Relaxed surfaces of BaBiSn2 (P4/mmm)

Miller indices refer to the conventional cell with roughly a = 5.0 Å, c = 5.1 Å. A slab's termination, or an adsorbate's site, needn't be the most stable one. Unless it was free, the lattice is the bulk crystal's, which may come from another functional.

A (211) slab (7 Ba, 7 Bi and 14 Sn atoms), relaxed in r2SCAN+rVV10 with the first 10 atoms held:
28
Lattice="7.0977 0 0 -0.1558 8.6596 0 0 0 30.0352" pbc="T T F"
Ba 0 5.69 12.984
Sn 3.549 5.69 12.984
Bi 1.735 8.566 14.001
Sn 5.284 8.566 14.001
Sn 0.078 2.782 15.018
Ba 3.627 2.782 15.018
Sn 1.813 5.659 16.034
Bi 5.362 5.659 16.034
Ba 0 8.535 17.051
Sn 3.549 8.535 17.051
Ba 6.951 2.67 8.785
Sn 3.42 3.167 8.852
Bi 6.229 7.717 8.863
Bi 1.717 5.579 9.63
Sn 4.833 5.352 10.171
Ba 3.348 8.62 10.786
Sn 0.077 0.307 11.429
Sn 2.184 3.145 11.636
Bi 5.465 2.695 12.094
Bi 1.888 2.836 18.081
Sn 5.201 2.484 18.336
Sn 0.094 5.226 18.511
Ba 3.762 5.698 19.258
Sn 2.449 0.155 19.887
Bi 5.596 0.055 20.479
Sn 3.642 2.559 20.978
Sn 0.61 6.657 20.975
Ba 0.183 3.023 21.27

A (211) slab (7 Ba, 7 Bi and 14 Sn atoms), relaxed in r2SCAN+rVV10 with the first 12 atoms held:
28
Lattice="7.0977 0 0 -0.1558 8.6596 0 0 0 29.0184" pbc="T T F"
Sn 1.813 2.814 11.967
Bi 5.362 2.814 11.967
Ba 0 5.69 12.984
Sn 3.549 5.69 12.984
Bi 1.735 8.566 14.001
Sn 5.284 8.566 14.001
Sn 0.078 2.782 15.018
Ba 3.627 2.782 15.018
Sn 1.813 5.659 16.034
Bi 5.362 5.659 16.034
Ba 0 8.535 17.051
Sn 3.549 8.535 17.051
Sn 1.29 8.267 8.132
Bi 5.488 7.854 8.186
Ba 6.905 2.84 8.729
Sn 3.349 3.126 9.204
Bi 1.707 5.706 9.731
Sn 4.826 5.549 10.089
Sn 0.053 0.013 10.86
Ba 3.421 8.646 10.959
Bi 1.918 2.786 18.048
Sn 5.566 2.835 18.008
Sn 0.114 5.35 18.664
Ba 3.67 5.696 19.172
Sn 2.471 0.13 19.985
Bi 5.361 8.61 20.358
Sn 3.947 2.498 20.728
Ba 0.334 2.805 21.129

A (112) slab (7 Ba, 7 Bi and 14 Sn atoms), relaxed in r2SCAN+rVV10 with the first 10 atoms held:
28
Lattice="7.0193 0 0 0 8.661 0 0 0 30.1917" pbc="T T F"
Ba 0 5.944 13.04
Bi 3.51 5.944 13.04
Sn 1.755 0.191 14.068
Sn 5.265 0.191 14.068
Bi 0 3.1 15.096
Ba 3.51 3.1 15.096
Sn 1.755 6.008 16.124
Sn 5.265 6.008 16.124
Ba 0 0.255 17.152
Bi 3.51 0.255 17.152
Ba 7.019 2.595 8.443
Bi 3.508 2.875 8.377
Sn 0.002 6.547 8.691
Sn 2.068 4.985 10.075
Sn 4.951 4.99 10.069
Ba 3.508 8.592 10.72
Bi 7.018 0.117 10.874
Sn 1.499 2.76 12.046
Sn 5.511 2.766 12.042
Sn 1.499 3.439 18.146
Sn 5.511 3.434 18.15
Bi 7.018 6.083 19.318
Ba 3.508 6.268 19.472
Sn 2.068 1.214 20.117
Sn 4.951 1.209 20.123
Sn 0.002 8.313 21.5
Ba 7.019 3.604 21.749
Bi 3.508 3.324 21.815

A (101) slab (8 Ba, 8 Bi and 16 Sn atoms), relaxed in r2SCAN+rVV10 with the first 12 atoms held:
32
Lattice="7.0977 0 0 0 9.9268 0 0 0 29.9919" pbc="T T F"
Ba 0.156 0 13.222
Sn 3.705 0 13.222
Ba 0.156 4.963 13.222
Sn 3.705 4.963 13.222
Sn 1.969 2.482 14.996
Bi 5.518 2.482 14.996
Sn 1.969 7.445 14.996
Bi 5.518 7.445 14.996
Sn 0.234 0 16.77
Ba 3.782 0 16.77
Sn 0.234 4.963 16.77
Ba 3.782 4.963 16.77
Bi 6.262 2.482 8.003
Sn 1.522 7.445 8.423
Ba 4.075 4.984 9.52
Ba 4.075 9.907 9.52
Sn 0.595 0.339 9.579
Sn 0.595 4.624 9.579
Sn 6.488 7.445 10.428
Sn 5.905 2.482 11.131
Bi 2.303 2.482 11.532
Bi 2.242 7.445 11.472
Bi 1.696 2.482 18.52
Bi 1.635 7.445 18.46
Sn 5.131 7.445 18.861
Sn 4.548 2.482 19.564
Sn 3.343 5.303 20.413
Sn 3.343 9.588 20.413
Ba 6.961 0.02 20.472
Ba 6.961 4.943 20.472
Sn 2.416 2.482 21.569
Bi 4.774 7.445 21.989

A (210) slab (14 Ba, 14 Bi and 28 Sn atoms), relaxed in r2SCAN+rVV10 with the first 28 atoms held:
56
Lattice="10.1471 0 0 0 11.0986 0 0 0 31.338" pbc="T T F"
Sn 2.537 0 12.339
Sn 7.61 0 12.339
Bi 0 5.549 12.339
Bi 5.074 5.549 12.339
Sn 2.537 3.33 13.449
Sn 7.61 3.33 13.449
Ba 0 8.879 13.449
Ba 5.074 8.879 13.449
Bi 0 1.11 14.559
Bi 5.074 1.11 14.559
Sn 2.537 6.659 14.559
Sn 7.61 6.659 14.559
Ba 0 4.439 15.669
Ba 5.074 4.439 15.669
Sn 2.537 9.989 15.669
Sn 7.61 9.989 15.669
Sn 2.537 2.22 16.779
Sn 7.61 2.22 16.779
Bi 0 7.769 16.779
Bi 5.074 7.769 16.779
Ba 0 0 17.889
Ba 5.074 0 17.889
Sn 2.537 5.549 17.889
Sn 7.61 5.549 17.889
Bi 0 3.33 18.999
Bi 5.074 3.33 18.999
Sn 2.537 8.879 18.999
Sn 7.61 8.879 18.999
Sn 2.536 8.743 8.235
Bi 7.611 3.199 8.36
Ba 5.109 6.323 8.875
Ba 10.111 6.324 8.875
Sn 2.534 0.374 9.139
Sn 7.607 0.267 9.224
Bi 0.018 9.728 9.888
Bi 5.045 9.726 9.891
Sn 2.537 4.687 10.635
Sn 7.61 4.712 10.815
Ba 0.027 2.14 11.036
Ba 5.045 2.14 11.035
Sn 2.534 7.7 11.205
Sn 7.609 7.765 11.233
Sn 2.535 1.114 20.105
Sn 7.608 1.179 20.133
Ba 5.101 6.739 20.302
Ba 10.119 6.739 20.303
Sn 2.537 4.166 20.523
Sn 7.611 4.192 20.703
Bi 10.119 10.252 21.447
Bi 5.092 10.25 21.45
Sn 2.534 8.611 22.114
Sn 7.607 8.505 22.199
Ba 0.035 2.556 22.463
Ba 5.038 2.555 22.463
Bi 2.537 5.68 22.978
Sn 7.609 0.135 23.103

A (110) slab (8 Ba, 8 Bi and 16 Sn atoms), relaxed in r2SCAN+rVV10 with the first 12 atoms held:
32
Lattice="7.0193 0 0 0 10.1471 0 0 0 29.8387" pbc="T T F"
Bi 0 0 13.165
Ba 3.51 0 13.165
Bi 0 5.074 13.165
Ba 3.51 5.074 13.165
Sn 1.755 2.537 14.919
Sn 5.265 2.537 14.919
Sn 1.755 7.61 14.919
Sn 5.265 7.61 14.919
Ba 0 0 16.674
Bi 3.51 0 16.674
Ba 0 5.074 16.674
Bi 3.51 5.074 16.674
Sn 2.074 7.61 8.161
Sn 4.946 7.61 8.161
Ba 0 0.044 9.558
Ba 0 5.029 9.558
Bi 3.51 5.263 9.602
Bi 3.51 9.957 9.602
Sn 1.672 7.61 11.385
Sn 5.347 7.61 11.385
Sn 1.507 2.537 11.737
Sn 5.512 2.537 11.737
Sn 2.002 7.61 18.102
Sn 5.017 7.61 18.102
Sn 1.838 2.537 18.454
Sn 5.182 2.537 18.454
Bi 0 0.19 20.237
Bi 0 4.884 20.237
Ba 3.51 5.118 20.28
Ba 3.51 10.103 20.28
Sn 1.436 2.537 21.677
Sn 5.583 2.537 21.677
